Relaxed structures: Pnma CaMnO3(001) on Fm-3m CaF2(110)

1 cell of CaMnO3(001) on 2 of CaF2(110), with [100] along [001]; the film is strained by +3.6% and +2.8% in the plane and −2.1% along its normal. The learned potential PET-MAD placed the film on the substrate, for up to three pairs of terminations. DFT then relaxed up to 6 Å on each side of the interface, with the rest of the substrate held and the rest of the film rigid, and the same atoms of each slab alone.

The interface (38 Ca, 40 F, 18 Mn and 54 O atoms), relaxed in r2SCAN+rVV10:
150
Lattice="0 5.4269 0 -7.6747 0 0 0 0 56" pbc="T T F"
F -7.672 1.426 7.127
F -3.835 1.426 7.127
F -7.671 4 7.135
F -3.834 4 7.135
Ca -5.753 2.713 7.315
Ca -1.916 2.713 7.315
Ca -7.673 0 8.986
Ca -3.836 0 8.986
F -5.754 1.349 9.089
F -1.917 1.349 9.089
F -5.754 4.078 9.091
F -1.916 4.078 9.091
F -7.673 1.355 10.973
F -3.836 1.355 10.973
Ca -5.755 2.713 11.009
Ca -1.918 2.713 11.009
F -7.674 4.071 10.974
F -3.836 4.071 10.974
Ca -3.837 0 12.903
Ca 0 0 12.903
F -5.756 1.357 12.903
F -1.919 1.357 12.903
F -5.756 4.07 12.903
F -1.919 4.07 12.903
F -3.837 1.357 14.822
F 0 1.357 14.822
Ca -5.756 2.713 14.822
Ca -1.919 2.713 14.822
F -3.837 4.07 14.822
F 0 4.07 14.822
Ca -3.837 0 16.74
Ca 0 0 16.74
F -5.756 1.357 16.74
F -1.919 1.357 16.74
F -5.756 4.07 16.74
F -1.919 4.07 16.74
F -3.837 1.357 18.659
F 0 1.357 18.659
Ca -5.756 2.713 18.659
Ca -1.919 2.713 18.659
F -3.837 4.07 18.659
F 0 4.07 18.659
F -5.756 4.065 20.549
F -5.756 1.355 20.629
F -1.919 1.355 20.596
F -1.919 4.065 20.595
Ca -7.67 5.416 20.582
Ca -3.842 5.416 20.582
F -7.603 4.035 22.445
F -3.908 4.035 22.445
Ca -1.919 2.716 22.539
F -3.809 1.34 22.577
F -0.028 1.341 22.578
Ca -5.756 2.69 22.573
F -1.918 4.3 24.069
F -5.755 4.103 24.412
Ca -3.83 5.352 24.372
Ca -0.006 5.351 24.373
F -5.756 1.442 24.703
F -1.92 1.488 24.898
O -3.66 4.138 26.362
O -0.172 4.138 26.363
Ca -5.755 3.024 26.663
Ca -1.916 2.689 27.093
O -5.753 5.365 27.32
Mn -3.833 5.402 27.584
Mn 0.001 5.402 27.586
O -1.916 0.267 27.715
O -7.441 1.788 28.205
O -4.065 1.789 28.202
O -7.537 4.469 29.061
O -3.97 4.47 29.059
O -1.916 2.828 29.53
Ca -5.754 0.347 29.85
Mn -7.668 2.739 29.839
Mn -3.839 2.741 29.834
Ca -1.915 5.185 30.066
O -5.753 2.689 30.166
O -3.612 1.159 30.887
O -0.218 1.156 30.884
O -3.583 3.833 31.426
O -0.252 3.833 31.434
O -5.745 5.36 32.123
Mn -7.671 0.009 32.431
Mn -3.834 0.009 32.429
Ca -1.931 2.494 32.367
Ca -5.736 2.951 32.492
O -1.918 0.081 32.733
O -7.412 1.609 33.481
O -4.07 1.582 33.492
O -7.415 4.323 33.945
O -4.068 4.296 33.934
O -1.918 2.791 34.691
Ca -5.736 0.238 34.935
Mn -7.671 2.722 34.997
Mn -3.834 2.723 34.998
Ca -1.93 5.208 35.059
O -5.745 2.651 35.301
O -0.251 1.12 36.047
O -3.598 1.147 36.058
O -0.253 3.835 36.511
O -3.596 3.863 36.5
O -5.745 5.36 37.257
Ca -1.931 2.494 37.501
Mn -7.671 0.009 37.565
Mn -3.834 0.009 37.563
Ca -5.736 2.951 37.626
O -1.918 0.081 37.867
O -7.412 1.609 38.615
O -4.07 1.582 38.626
O -7.415 4.323 39.079
O -4.068 4.296 39.068
O -1.918 2.791 39.825
Ca -5.736 0.238 40.069
Mn -7.671 2.722 40.131
Mn -3.834 2.723 40.132
Ca -1.93 5.208 40.193
O -5.745 2.651 40.435
O -3.598 1.147 41.192
O -0.251 1.12 41.181
O -0.253 3.835 41.645
O -3.596 3.863 41.634
O -5.745 5.36 42.391
Ca -1.931 2.494 42.635
Mn -7.671 0.009 42.698
Mn -3.834 0.009 42.697
Ca -5.736 2.951 42.76
O -1.918 0.081 43.001
O -7.422 1.607 43.71
O -4.073 1.606 43.716
O -7.429 4.285 44.23
O -4.072 4.279 44.231
O -1.913 2.798 44.971
Ca -5.751 0.214 45.155
Mn -7.67 2.693 45.278
Mn -3.835 2.694 45.287
Ca -1.914 5.144 45.312
O -5.751 2.59 45.591
O -0.188 1.041 46.15
O -3.639 1.04 46.153
O -3.614 3.72 46.936
O -0.216 3.721 46.932
O -5.749 5.092 47.521
Mn -7.671 0.054 47.672
Mn -3.827 0.054 47.676
O -1.912 5.376 47.948
Ca -5.751 2.651 47.974
Ca -1.913 2.37 48.124
O -7.523 1.38 48.805
O -3.978 1.38 48.81

The strained slab of Pnma CaMnO3(001) alone (18 Ca, 18 Mn and 54 O atoms), relaxed in r2SCAN+rVV10:
90
Lattice="0 5.4269 0 -7.6747 0 0 0 0 35.84" pbc="T T F"
O -3.726 3.83 6.874
O -0.109 3.833 6.871
Ca -5.758 2.882 7.725
O -5.753 5.364 7.712
Ca -1.918 2.565 7.759
Mn -7.672 5.202 7.899
Mn -3.837 5.202 7.899
O -1.917 0.1 7.995
O -7.502 1.647 8.751
O -4.006 1.647 8.75
O -7.514 4.354 9.449
O -3.991 4.356 9.451
O -1.916 2.763 10.055
Ca -5.754 0.263 10.262
Mn -3.832 2.649 10.32
Mn -0.004 2.647 10.323
Ca -1.915 5.155 10.44
O -5.752 2.616 10.58
O -3.601 1.087 11.358
O -0.229 1.085 11.354
O -3.596 3.781 11.877
O -0.24 3.783 11.883
O -5.745 5.301 12.58
Ca -1.931 2.435 12.824
Ca -5.736 2.892 12.949
Mn -7.671 5.377 12.887
Mn -3.834 5.377 12.886
O -1.918 0.022 13.19
O -7.412 1.55 13.938
O -4.07 1.523 13.949
O -4.068 4.237 14.391
O -7.415 4.264 14.402
O -1.919 2.732 15.147
Ca -5.736 0.179 15.392
Mn -7.672 2.663 15.454
Mn -3.834 2.664 15.455
Ca -1.93 5.149 15.515
O -5.745 2.592 15.758
O -3.598 1.088 16.515
O -0.251 1.061 16.504
O -3.596 3.804 16.957
O -0.253 3.776 16.968
O -5.745 5.301 17.714
Ca -1.931 2.435 17.958
Mn -7.671 5.377 18.021
Mn -3.834 5.377 18.02
Ca -5.736 2.892 18.083
O -1.918 0.022 18.323
O -7.412 1.55 19.072
O -4.07 1.523 19.082
O -4.068 4.237 19.525
O -7.415 4.264 19.536
O -1.919 2.732 20.281
Ca -5.736 0.179 20.526
Mn -7.672 2.663 20.588
Mn -3.834 2.664 20.589
Ca -1.93 5.149 20.649
O -5.745 2.592 20.891
O -3.598 1.088 21.648
O -0.251 1.061 21.638
O -3.596 3.804 22.091
O -0.253 3.776 22.102
O -5.745 5.301 22.848
Ca -1.931 2.435 23.092
Ca -5.736 2.892 23.217
Mn -7.671 5.377 23.155
Mn -3.834 5.377 23.154
O -1.918 0.022 23.457
O -7.422 1.548 24.167
O -4.073 1.547 24.173
O -7.429 4.226 24.687
O -4.072 4.22 24.687
O -1.913 2.739 25.427
Ca -5.751 0.155 25.611
Mn -7.67 2.635 25.735
Mn -3.835 2.635 25.744
Ca -1.914 5.085 25.769
O -5.751 2.531 26.048
O -3.639 0.981 26.609
O -0.188 0.982 26.606
O -3.614 3.661 27.393
O -0.216 3.662 27.389
O -5.749 5.033 27.978
Mn -7.671 5.421 28.129
Mn -3.827 5.422 28.133
Ca -5.751 2.591 28.431
O -1.912 5.317 28.405
Ca -1.913 2.311 28.581
O -7.524 1.321 29.262
O -3.978 1.321 29.267
